Relaxed structures from a DFT study of these cases:
- Al on Si's site with added H near the interface of nitrided SiO2 on the polar faces of 4H-SiC
- Al on Si's site near the interface of nitrided SiO2 on the polar faces of 4H-SiC

They can include metastable forms and reference structures, such as a clean host or a free molecule. Learned potentials proposed many of the starting structures, and made any amorphous part.

A periodic cell (C83H4N13O62Si122, charge +1), relaxed in r2SCAN:
284
Lattice="11.0972 0 0 -0.4268 11.089 0 -0.4669 -0.38 26.8402" pbc="T T T"
C 7.985 0.699 0.544
C 2.025 2.054 0.716
C 3.284 7.284 0.691
C 0.206 7.944 0.682
C 10.128 2.936 0.796
C 6.34 6.51 0.751
N 5.003 1.373 0.926
C 1.214 5.052 0.866
N 8.373 8.783 0.886
N 5.403 9.564 0.868
N 2.448 10.246 0.946
N 10.542 10.967 0.901
N 7.093 3.604 0.972
N 4.191 4.278 0.976
N 9.249 5.82 1.007
Si 7.102 10.006 1.246
Si 9.728 1.134 1.303
Si 6.68 1.899 1.344
Si 5.026 7.848 1.27
Si 1.992 8.546 1.325
Si 10.045 9.284 1.287
Si 1.575 0.321 1.355
Si 3.755 2.583 1.358
Si 0.762 3.326 1.423
Si 8.775 4.132 1.424
Si 5.841 4.773 1.43
Si 2.943 5.51 1.421
Si 8.047 7.072 1.397
Si 4.137 10.755 1.356
Si -0.16 6.245 1.459
C 9.684 1.131 3.216
C 6.708 1.854 3.24
C 4.993 7.768 3.194
C 1.992 8.491 3.229
C 10.124 9.234 3.209
C 7.128 10.025 3.182
C 1.576 0.372 3.255
C 3.711 2.585 3.263
C 0.744 3.327 3.297
C 8.83 4.085 3.296
C 5.854 4.824 3.301
C 2.882 5.558 3.293
C -0.12 6.282 3.315
C 7.978 7.053 3.276
C 4.141 10.73 3.252
Si 8.835 10.483 3.836
Si 6.278 0.138 3.868
Si 3.285 0.864 3.888
Si 0.3 1.599 3.883
Si 8.404 2.353 3.881
Si 5.425 3.086 3.893
Si 2.452 3.825 3.909
Si 10.545 4.557 3.917
Si 7.555 5.325 3.915
Si 4.583 6.059 3.898
Si 1.59 6.779 3.9
Si 9.688 7.532 3.897
Si 6.698 8.294 3.851
Si 3.712 9 3.853
Si 0.72 9.729 3.861
C 8.835 10.478 5.75
C 6.279 0.138 5.775
C 3.283 0.863 5.803
C 0.304 1.595 5.796
C 8.408 2.354 5.778
C 5.428 3.09 5.787
C 2.446 3.83 5.797
C 10.548 4.565 5.801
C 7.556 5.322 5.8
C 4.58 6.06 5.791
C 1.588 6.783 5.795
C 9.686 7.531 5.789
C 6.695 8.28 5.767
C 3.714 8.999 5.769
C 0.724 9.718 5.773
Si 1.576 0.337 6.364
Si 9.676 1.112 6.376
Si 6.704 1.861 6.408
Si 3.726 2.601 6.407
Si 0.737 3.337 6.405
Si 8.832 4.086 6.402
Si 5.851 4.822 6.416
Si 2.878 5.559 6.409
Si -0.128 6.302 6.405
Si 7.976 7.046 6.411
Si 4.998 7.778 6.41
Si 2.016 8.499 6.404
Si 10.107 9.249 6.395
Si 7.128 9.995 6.396
Si 4.153 10.722 6.391
C 1.568 0.404 8.294
C 9.651 1.132 8.26
C 6.698 1.872 8.303
C 3.734 2.609 8.29
C 0.731 3.35 8.289
C 8.827 4.098 8.278
C 5.849 4.824 8.309
C 2.879 5.56 8.293
C -0.131 6.321 8.286
C 7.981 7.046 8.308
C 4.998 7.777 8.308
C 2.016 8.505 8.31
C 10.114 9.265 8.297
C 7.135 9.998 8.297
C 4.18 10.734 8.295
Si 10.834 -0.102 8.928
Si 7.959 0.638 8.938
Si 5.002 1.382 8.946
Si 2.042 2.142 8.903
Si 10.087 2.857 8.873
Si 7.132 3.601 8.939
Si 1.163 5.109 8.895
Si 9.269 5.812 8.936
Si 6.276 6.545 8.947
Si 8.404 8.765 8.942
Si 4.151 4.334 8.952
Si 3.302 7.262 8.959
Si 0.293 8.028 8.958
Si 5.448 9.484 8.95
Si 2.579 10.141 8.959
H 1.514 -0.105 9.283
C 10.086 2.842 10.72
C -0.115 -0.091 10.829
C 7.987 0.638 10.834
C 4.994 1.371 10.838
C 2.044 2.073 10.756
C 7.14 3.602 10.834
C 1.166 5.112 10.756
C 9.274 5.807 10.838
C 6.277 6.548 10.842
C 8.416 8.782 10.835
C 5.419 9.487 10.848
C 4.149 4.332 10.86
C 3.283 7.271 10.865
C 0.283 8.025 10.862
C 2.435 10.229 10.858
Si 0.728 3.345 11.166
Si 8.865 4.072 11.45
Si 7.991 7.05 11.448
Si 1.591 0.406 11.53
Si 9.703 1.156 11.45
Si 6.702 1.881 11.454
Si 3.709 2.607 11.477
Si 5.867 4.826 11.49
Si 2.847 5.542 11.502
Si -0.121 6.28 11.5
Si 4.99 7.752 11.504
Si 1.988 8.489 11.499
Si 10.116 9.28 11.486
Si 7.123 10.003 11.467
Si 4.156 10.734 11.477
C 0.735 3.334 12.889
C 9.727 1.175 13.343
C 6.686 1.889 13.319
C 8 7.063 13.309
C 7.112 10.013 13.35
C 3.69 2.615 13.38
C 8.903 4.056 13.367
C 5.906 4.836 13.401
C 2.827 5.507 13.436
C 4.971 7.727 13.422
C 1.971 8.491 13.376
C 10.115 9.319 13.39
C 4.14 10.717 13.36
C 1.595 0.419 13.497
C -0.125 6.259 13.451
Si 0.358 1.846 13.914
Si 8.407 2.365 13.941
Si 2.215 3.741 13.905
Si -0.373 4.389 13.918
Si 7.664 5.337 13.939
Si 3.687 8.987 13.941
Si 6.26 0.166 13.962
Si 3.34 0.893 14.02
Si 5.426 3.134 14.006
Si 9.677 7.589 13.971
Si 6.701 8.268 13.985
Si 8.805 10.558 13.959
Si 4.554 5.966 14.07
Si 1.57 6.737 14.098
Si 0.72 9.743 14.084
C 0.739 3.302 15.21
O 7.955 5.462 15.55
H 6.711 8.263 15.465
O 3.641 0.972 15.641
O 8.393 2.194 15.577
O 3.488 8.952 15.562
O 8.557 10.744 15.591
N 6.304 0.415 15.701
O 4.552 5.684 15.706
N 9.504 7.788 15.678
N 5.377 3.109 15.762
N 0.739 9.436 15.826
N 1.638 6.805 15.87
Si 7.926 0.758 16.213
Si 5.059 1.47 16.311
H 0.724 3.273 16.299
Si 2.138 8.446 16.312
Si 8.99 6.331 16.446
Si 5.015 4.502 16.75
O 10.364 5.455 16.698
Si -0.622 8.788 16.713
Si 0.616 6.264 17.19
O 6.133 5.179 17.718
O 0.034 7.694 17.729
O 7.917 0.871 17.789
O 3.918 3.936 17.842
O 8.229 6.782 17.766
O 2.599 8.429 17.835
O 9.761 9.703 17.835
O 4.908 1.523 17.924
Si 6.879 6.355 18.538
O 1.165 5.66 18.611
O 5.958 7.679 18.698
O 0.284 0.657 18.837
Si 3.998 2.597 18.77
O 2.517 1.995 18.98
Si 10.013 10.478 19.231
Si 7.622 0.386 19.297
O 6.028 10.342 19.337
Si 2.472 8.859 19.376
O 2.078 10.426 19.381
Si 1.725 0.744 19.583
O 9.005 -0.241 19.804
Si 5.538 8.838 19.754
O 7.44 5.809 19.943
Si 0.687 6.375 20.034
O 3.949 8.776 20.011
O 10.147 6.215 20.119
O 1.433 7.837 20.1
O 7.412 1.738 20.152
O 4.634 2.818 20.229
O -0.373 9.806 20.563
Si 8.81 5.521 20.759
O 8.931 3.894 20.877
O 1.419 0.862 21.184
O 6.234 8.442 21.151
Si 7.923 2.711 21.355
O 1.2 5.646 21.392
Si 5.132 2.617 21.751
Si 0.211 10.667 21.835
O 6.552 3.383 21.923
O 5.434 1.07 22.155
O 8.577 6.146 22.222
O 7.588 10.428 22.166
O 8.659 1.835 22.508
Si 6.604 9.204 22.511
O 10.526 0.032 22.782
O 3.986 3.117 22.759
O 1.264 9.895 22.8
Si 8.972 0.324 23.004
Si 1.298 5.777 22.995
O 5.303 9.804 23.254
O 2.355 6.915 23.442
Si 5.275 0.234 23.531
Si 7.729 6.613 23.493
O 7.337 8.167 23.466
O 1.83 4.369 23.557
O 6.394 5.708 23.662
O -0.095 6.127 23.729
O 3.715 0.223 23.874
Si 3.185 3.659 24.042
Si 2.035 10.35 24.158
O 8.625 0.009 24.574
O 4.591 7.316 24.714
O 6.135 0.864 24.777
O 4.199 4.678 24.788
Si 5.298 5.858 24.827
O 8.634 6.527 24.812
Si 2.992 7.519 24.789
O 2.57 9.053 24.938
O 1.504 0.123 25.13
O 2.65 2.531 25.076
Si 10.126 6.048 25.086
O -0.056 2.152 25.207
O 8.264 2.368 25.351
Si 7.598 0.864 25.504
O 9.987 4.466 25.463
Si 1.423 1.647 25.673
Si 9.733 2.908 25.812
O 2.518 6.694 26.119
O -0.288 7.14 26.117
O 6.138 5.85 26.206
H 0.79 4.674 26.615

A periodic cell (C83H4N13O62Si122, net moment 1 μB), relaxed in r2SCAN:
284
Lattice="11.0972 0 0 -0.4268 11.089 0 -0.4669 -0.38 26.8402" pbc="T T T"
C 7.987 0.705 0.547
C 2.029 2.063 0.713
C 3.288 7.291 0.694
C 0.21 7.951 0.686
C 10.131 2.943 0.798
C 6.341 6.518 0.755
N 5.007 1.38 0.926
C 1.217 5.061 0.863
N 8.375 8.789 0.887
N 5.407 9.569 0.868
N 2.452 10.253 0.941
N 10.545 10.975 0.897
N 7.097 3.61 0.973
N 4.196 4.286 0.971
N 9.251 5.827 1.006
Si 9.731 1.138 1.31
Si 5.029 7.856 1.282
Si 1.996 8.554 1.331
Si 10.047 9.292 1.295
Si 7.105 10.01 1.256
Si 1.579 0.329 1.359
Si 6.683 1.905 1.354
Si 3.76 2.591 1.363
Si 0.766 3.335 1.427
Si 8.778 4.138 1.433
Si 5.844 4.779 1.437
Si 2.947 5.516 1.424
Si 8.049 7.079 1.402
Si 4.141 10.761 1.363
Si -0.157 6.252 1.465
C 1.581 0.385 3.247
C 9.686 1.137 3.215
C 6.712 1.859 3.245
C 4.995 7.775 3.2
C 1.994 8.5 3.228
C 10.127 9.242 3.208
C 7.13 10.031 3.187
C 3.715 2.594 3.26
C 0.748 3.337 3.294
C 8.833 4.091 3.3
C 5.858 4.83 3.303
C 2.887 5.564 3.291
C -0.118 6.29 3.316
C 7.979 7.059 3.276
C 4.144 10.736 3.251
Si 8.839 10.49 3.848
Si 6.278 0.143 3.881
Si 3.289 0.872 3.893
Si 0.302 1.608 3.886
Si 8.409 2.356 3.892
Si 5.428 3.092 3.901
Si 2.456 3.831 3.914
Si 10.549 4.564 3.924
Si 7.558 5.331 3.923
Si 4.585 6.065 3.906
Si 1.595 6.787 3.901
Si 9.689 7.541 3.899
Si 6.7 8.3 3.861
Si 3.712 9.009 3.866
Si 0.724 9.744 3.866
C 6.277 0.141 5.783
C 3.294 0.877 5.789
C 0.302 1.612 5.78
C 8.414 2.354 5.786
C 5.435 3.096 5.791
C 2.451 3.834 5.799
C 10.55 4.57 5.804
C 7.559 5.325 5.805
C 4.585 6.065 5.795
C 1.604 6.779 5.785
C 9.671 7.535 5.78
C 6.695 8.285 5.772
C 3.714 9.007 5.774
C 0.733 9.76 5.758
C 8.836 10.485 5.755
Si 1.585 0.38 6.4
Si 9.692 1.113 6.396
Si 6.709 1.862 6.418
Si 3.731 2.602 6.414
Si 0.738 3.339 6.41
Si 8.836 4.087 6.409
Si 5.855 4.825 6.423
Si 2.884 5.561 6.417
Si -0.125 6.311 6.414
Si 7.974 7.051 6.419
Si 4.995 7.787 6.419
Si 2.004 8.514 6.425
Si 10.122 9.259 6.413
Si 7.13 10.002 6.407
Si 4.143 10.731 6.414
H 0.305 8.037 7.082
C 1.587 0.369 8.283
C 9.691 1.111 8.277
C 6.709 1.866 8.309
C 3.736 2.607 8.294
C 0.74 3.338 8.293
C 8.828 4.091 8.283
C 5.85 4.824 8.314
C 2.881 5.565 8.299
C -0.135 6.292 8.307
C 7.983 7.049 8.315
C 4.998 7.78 8.313
C 2.029 8.521 8.342
C 10.106 9.279 8.326
C 7.126 9.999 8.304
C 4.143 10.733 8.313
Si -0.115 -0.094 8.943
Si 7.989 0.633 8.938
Si 5.001 1.371 8.943
Si 2.038 2.083 8.893
Si 10.096 2.844 8.872
Si 7.133 3.595 8.94
Si 1.17 5.093 8.9
Si 9.264 5.805 8.942
Si 6.275 6.55 8.949
Si 8.407 8.777 8.949
Si 4.148 4.33 8.953
Si 3.298 7.28 8.966
Si 0.294 8.026 8.956
Si 5.421 9.499 8.95
Si 2.436 10.245 8.963
C 10.089 2.841 10.724
C -0.106 -0.09 10.85
C 7.991 0.638 10.838
C 4.995 1.371 10.841
C 2.047 2.074 10.756
C 7.141 3.602 10.837
C 1.169 5.11 10.762
C 9.272 5.806 10.844
C 6.277 6.549 10.847
C 8.415 8.783 10.843
C 4.15 4.332 10.864
C 3.283 7.274 10.873
C 0.282 8.023 10.873
C 5.416 9.489 10.853
C 2.426 10.236 10.876
Si 0.735 3.339 11.164
Si 9.711 1.15 11.447
Si 8.868 4.069 11.448
Si 7.991 7.052 11.449
Si 1.592 0.401 11.513
Si 6.702 1.877 11.45
Si 3.707 2.604 11.471
Si 5.868 4.826 11.487
Si 2.849 5.544 11.501
Si -0.118 6.281 11.498
Si 4.989 7.757 11.503
Si 1.987 8.501 11.498
Si 10.12 9.286 11.486
Si 7.121 10.005 11.465
Si 4.143 10.732 11.473
C 0.737 3.333 12.889
C 9.728 1.177 13.347
C 6.687 1.889 13.321
C 8 7.064 13.314
C 3.691 2.616 13.382
C 8.903 4.056 13.369
C 5.907 4.837 13.403
C 2.828 5.508 13.441
C 4.971 7.729 13.427
C 1.971 8.492 13.384
C 10.115 9.318 13.398
C 7.113 10.015 13.353
C 4.14 10.718 13.364
C 1.594 0.422 13.506
C -0.125 6.258 13.456
Si 0.36 1.844 13.914
Si 8.408 2.364 13.939
Si 2.216 3.741 13.904
Si -0.371 4.388 13.915
Si 7.665 5.336 13.938
Si 3.687 8.989 13.943
Si 6.258 0.166 13.959
Si 3.337 0.893 14.02
Si 5.425 3.133 14.001
Si 9.679 7.589 13.97
Si 6.702 8.27 13.985
Si 8.807 10.559 13.958
Si 4.555 5.969 14.067
Si 1.57 6.739 14.095
Si 0.72 9.75 14.084
C 0.738 3.305 15.211
H 6.713 8.264 15.466
O 3.641 0.975 15.646
O 8.391 2.198 15.58
O 7.954 5.46 15.554
O 3.491 8.951 15.567
O 8.557 10.745 15.595
N 6.304 0.415 15.704
O 4.556 5.689 15.709
N 9.507 7.784 15.683
N 5.379 3.11 15.763
N 0.739 9.437 15.834
N 1.637 6.805 15.876
Si 7.926 0.76 16.208
Si 5.061 1.471 16.307
H 0.722 3.28 16.3
Si 2.138 8.447 16.308
Si 8.99 6.329 16.445
Si 5.015 4.503 16.744
O 10.362 5.453 16.714
Si -0.62 8.785 16.713
Si 0.615 6.265 17.19
O 6.129 5.176 17.725
O 0.033 7.694 17.738
O 7.92 0.874 17.787
O 3.917 3.939 17.841
O 8.229 6.78 17.768
O 2.596 8.433 17.836
O 9.758 9.698 17.84
O 4.91 1.524 17.925
Si 6.878 6.354 18.535
O 1.165 5.663 18.616
O 5.958 7.68 18.7
O 0.286 0.656 18.834
Si 4 2.599 18.764
O 2.518 1.998 18.98
Si 10.012 10.478 19.228
Si 7.624 0.391 19.291
O 6.032 10.345 19.338
Si 2.472 8.861 19.374
O 2.081 10.43 19.39
Si 1.725 0.748 19.581
O 9.007 -0.232 19.806
Si 5.539 8.84 19.753
O 7.437 5.813 19.946
Si 0.686 6.382 20.032
O 3.95 8.78 20.01
O 7.41 1.742 20.15
O 10.144 6.221 20.122
O 1.434 7.842 20.105
O 4.632 2.819 20.226
O -0.375 9.811 20.565
Si 8.808 5.526 20.759
O 8.93 3.898 20.876
O 1.413 0.871 21.181
O 6.233 8.446 21.152
Si 7.921 2.715 21.353
O 1.194 5.653 21.393
Si 5.131 2.621 21.748
Si 0.209 10.675 21.835
O 6.55 3.389 21.918
O 5.438 1.076 22.155
O 8.575 6.149 22.224
O 7.591 10.43 22.166
O 8.656 1.839 22.506
Si 6.604 9.208 22.512
O 10.524 0.039 22.782
O 3.984 3.122 22.755
O 1.265 9.906 22.797
Si 8.97 0.329 23.007
Si 1.293 5.784 22.997
O 5.305 9.811 23.253
O 2.347 6.925 23.442
Si 5.278 0.241 23.533
Si 7.729 6.615 23.497
O 7.336 8.169 23.464
O 1.83 4.376 23.552
O 6.397 5.709 23.664
O -0.099 6.13 23.731
O 3.717 0.231 23.868
Si 3.184 3.665 24.039
Si 2.036 10.36 24.157
O 8.621 0.011 24.575
O 4.59 7.322 24.691
O 6.138 0.871 24.777
O 4.199 4.684 24.78
Si 5.297 5.865 24.827
O 8.635 6.534 24.814
Si 2.993 7.527 24.788
O 2.575 9.062 24.93
O 1.504 0.133 25.123
O 2.649 2.535 25.068
Si 10.127 6.052 25.093
O -0.055 2.159 25.206
O 8.268 2.369 25.349
Si 7.599 0.867 25.514
O 9.984 4.469 25.458
Si 1.423 1.655 25.678
Si 9.734 2.912 25.82
O 2.529 6.704 26.117
O -0.286 7.147 26.116
O 6.131 5.865 26.205
H 0.794 4.686 26.613

A periodic cell (C83H4N13O62Si122, net moment 1 μB), relaxed in r2SCAN:
284
Lattice="11.0972 0 0 -0.4268 11.089 0 -0.4669 -0.38 26.8402" pbc="T T T"
C 7.978 0.701 0.526
C 2.025 2.062 0.687
C 6.341 6.514 0.747
C 3.29 7.287 0.672
C 0.209 7.949 0.666
C 10.128 2.94 0.777
C 1.217 5.067 0.84
N 5.409 9.56 0.842
N 5.005 1.378 0.903
N 4.197 4.291 0.949
N 8.368 8.78 0.862
N 2.45 10.25 0.91
N 10.54 10.97 0.863
N 7.095 3.607 0.963
N 9.251 5.823 0.998
Si 7.103 10.004 1.237
Si 1.574 0.323 1.314
Si 9.72 1.131 1.278
Si 6.68 1.902 1.339
Si 3.758 2.596 1.33
Si 5.029 7.85 1.268
Si 2 8.548 1.3
Si 10.037 9.288 1.263
Si 4.143 10.753 1.329
Si 0.767 3.341 1.393
Si 8.778 4.134 1.422
Si 5.843 4.777 1.426
Si 2.946 5.517 1.411
Si 8.048 7.074 1.394
Si -0.158 6.252 1.454
C 1.576 0.378 3.22
C 9.669 1.128 3.178
C 6.707 1.854 3.234
C 3.715 2.604 3.223
C 4.997 7.77 3.189
C 2.005 8.487 3.192
C 10.111 9.235 3.172
C 7.127 10.025 3.174
C 4.15 10.722 3.213
C 0.75 3.348 3.257
C 8.832 4.086 3.292
C 5.857 4.827 3.294
C 2.884 5.564 3.282
C -0.118 6.289 3.308
C 7.98 7.055 3.271
Si 3.323 0.879 3.821
Si 0.27 1.631 3.812
Si 3.712 9.003 3.844
Si 0.712 9.7 3.801
Si 8.835 10.485 3.824
Si 6.276 0.137 3.868
Si 8.405 2.35 3.881
Si 5.426 3.088 3.89
Si 2.454 3.829 3.892
Si 10.549 4.562 3.914
Si 7.558 5.326 3.916
Si 4.585 6.061 3.898
Si 1.594 6.786 3.898
Si 9.69 7.538 3.897
Si 6.7 8.295 3.853
C 3.332 0.885 5.714
C 0.269 1.638 5.702
C 0.717 9.695 5.693
C 8.839 10.478 5.742
C 6.273 0.132 5.777
C 8.413 2.344 5.781
C 5.431 3.092 5.784
C 2.449 3.831 5.784
C 10.554 4.569 5.798
C 7.561 5.32 5.801
C 4.582 6.061 5.789
C 1.592 6.793 5.794
C 9.69 7.539 5.789
C 6.697 8.28 5.766
C 3.71 9.004 5.761
Si 1.582 0.379 5.905
Si 9.692 1.103 6.391
Si 6.704 1.855 6.415
Si 3.726 2.599 6.405
Si 0.741 3.334 6.403
Si 8.838 4.078 6.407
Si 5.855 4.821 6.419
Si 2.877 5.561 6.412
Si -0.124 6.307 6.41
Si 7.981 7.047 6.416
Si 4.995 7.783 6.414
Si 2.011 8.517 6.417
Si 10.119 9.262 6.406
Si 7.13 9.996 6.402
Si 4.137 10.724 6.41
H 1.56 0.191 7.535
C 9.704 1.096 8.281
C 6.706 1.858 8.311
C 3.728 2.591 8.293
C 0.742 3.322 8.291
C 8.832 4.083 8.284
C 5.849 4.817 8.312
C 2.878 5.558 8.296
C -0.129 6.307 8.293
C 7.984 7.042 8.314
C 4.993 7.776 8.311
C 2.006 8.521 8.328
C 10.128 9.266 8.312
C 7.129 9.993 8.303
C 4.128 10.724 8.319
C 1.585 0.349 8.64
Si 7.989 0.627 8.941
Si 10.099 2.831 8.878
Si 7.134 3.589 8.941
Si 1.165 5.09 8.897
Si 9.271 5.801 8.938
Si 6.274 6.544 8.948
Si 8.415 8.769 8.946
Si -0.155 -0.121 9.035
Si 4.997 1.361 8.951
Si 2.045 2.104 8.96
Si 4.146 4.322 8.953
Si 3.288 7.276 8.961
Si 0.295 8.022 8.964
Si 5.422 9.494 8.952
Si 2.463 10.201 9.06
C 10.091 2.83 10.734
C 7.989 0.633 10.844
C 2.053 2.086 10.813
C 7.14 3.594 10.84
C 1.165 5.103 10.764
C 9.273 5.798 10.845
C 6.277 6.543 10.848
C 8.417 8.775 10.846
C -0.132 -0.105 10.918
C 4.991 1.362 10.854
C 4.151 4.324 10.867
C 3.28 7.265 10.874
C 0.283 8.019 10.881
C 5.419 9.483 10.859
C 2.445 10.208 10.946
Si 0.731 3.338 11.192
Si 1.592 0.391 11.545
Si 9.7 1.146 11.48
Si 6.7 1.871 11.459
Si 3.711 2.604 11.499
Si 8.868 4.061 11.454
Si 5.868 4.82 11.49
Si 2.847 5.535 11.503
Si -0.12 6.275 11.505
Si 7.991 7.044 11.451
Si 4.988 7.749 11.506
Si 1.99 8.481 11.53
Si 10.113 9.271 11.519
Si 7.125 9.997 11.471
Si 4.154 10.721 11.508
C 0.727 3.331 12.914
C 6.687 1.883 13.332
C 8 7.056 13.318
C 9.722 1.176 13.374
C 3.693 2.611 13.406
C 8.9 4.051 13.378
C 5.905 4.83 13.407
C 2.826 5.5 13.445
C 4.97 7.722 13.43
C 1.968 8.476 13.41
C 10.113 9.305 13.424
C 7.115 10.009 13.362
C 4.146 10.712 13.394
C 1.594 0.415 13.539
C -0.128 6.25 13.465
Si 0.358 1.84 13.94
Si 2.213 3.736 13.921
Si -0.378 4.385 13.936
Si 7.66 5.331 13.943
Si 6.263 0.16 13.977
Si 3.338 0.887 14.045
Si 8.405 2.363 13.957
Si 5.427 3.128 14.014
Si 9.677 7.578 13.985
Si 6.701 8.262 13.989
Si 3.688 8.979 13.96
Si 8.807 10.553 13.975
Si 4.553 5.962 14.07
Si 1.567 6.726 14.109
Si 0.72 9.739 14.108
C 0.737 3.305 15.233
H 6.711 8.254 15.471
O 8.388 2.2 15.598
O 7.945 5.452 15.561
O 3.494 8.932 15.585
O 8.557 10.74 15.611
N 6.31 0.411 15.721
O 3.645 0.971 15.67
O 4.554 5.682 15.712
N 9.504 7.769 15.697
N 5.387 3.106 15.776
N 1.633 6.786 15.888
N 0.74 9.421 15.855
Si 7.93 0.759 16.223
Si 5.068 1.468 16.322
H 0.726 3.28 16.323
Si 2.138 8.427 16.323
Si 8.983 6.314 16.456
Si 5.011 4.497 16.749
O 10.353 5.437 16.725
Si -0.622 8.767 16.727
Si 0.61 6.247 17.199
O 6.119 5.169 17.737
O 7.926 0.872 17.802
O 3.905 3.932 17.838
O 8.223 6.767 17.779
O 0.03 7.675 17.753
O 2.599 8.408 17.85
O 9.749 9.68 17.85
O 4.918 1.524 17.939
Si 6.87 6.346 18.545
O 1.163 5.644 18.622
O 5.953 7.674 18.702
O 0.288 0.641 18.832
Si 3.997 2.597 18.768
O 2.521 1.985 18.989
Si 10.01 10.467 19.232
Si 7.625 0.386 19.303
O 6.034 10.338 19.346
Si 2.473 8.847 19.384
O 2.08 10.415 19.392
Si 1.725 0.733 19.583
O 9.01 -0.234 19.817
Si 5.539 8.833 19.758
O 7.429 5.806 19.955
Si 0.683 6.368 20.034
O 3.951 8.774 20.022
O 10.141 6.214 20.122
O 1.436 7.827 20.115
O 7.408 1.737 20.159
O 4.635 2.836 20.224
O -0.376 9.794 20.563
Si 8.805 5.524 20.762
O 8.928 3.896 20.884
O 1.407 0.856 21.182
O 6.238 8.433 21.152
Si 7.923 2.71 21.36
O 1.192 5.63 21.389
Si 5.13 2.62 21.744
Si 0.206 10.657 21.832
O 6.552 3.379 21.93
O 5.425 1.069 22.137
O 8.578 6.156 22.223
O 7.58 10.428 22.164
O 8.665 1.832 22.505
Si 6.599 9.202 22.511
O 3.979 3.119 22.746
O 10.521 0.017 22.781
O 1.263 9.885 22.79
Si 8.969 0.319 23.004
Si 1.292 5.777 22.99
O 5.293 9.804 23.241
O 2.347 6.922 23.424
Si 5.269 0.235 23.517
Si 7.729 6.616 23.495
O 7.331 8.169 23.47
O 1.829 4.375 23.558
O 6.402 5.702 23.657
O -0.102 6.128 23.718
O 3.709 0.224 23.856
Si 3.185 3.66 24.033
Si 2.033 10.348 24.146
O 8.617 0.005 24.571
O 4.594 7.314 24.669
O 6.132 0.869 24.755
O 4.205 4.674 24.773
Si 5.299 5.858 24.817
O 8.634 6.536 24.812
Si 2.997 7.519 24.769
O 2.576 9.053 24.923
O 1.496 0.125 25.105
O 2.648 2.525 25.054
Si 10.126 6.048 25.08
O -0.062 2.154 25.183
O 8.259 2.367 25.331
O 9.979 4.465 25.441
Si 7.589 0.866 25.498
Si 1.416 1.649 25.655
Si 9.727 2.908 25.799
O 2.54 6.687 26.095
O -0.279 7.141 26.099
O 6.131 5.865 26.197
H 0.798 4.709 26.591
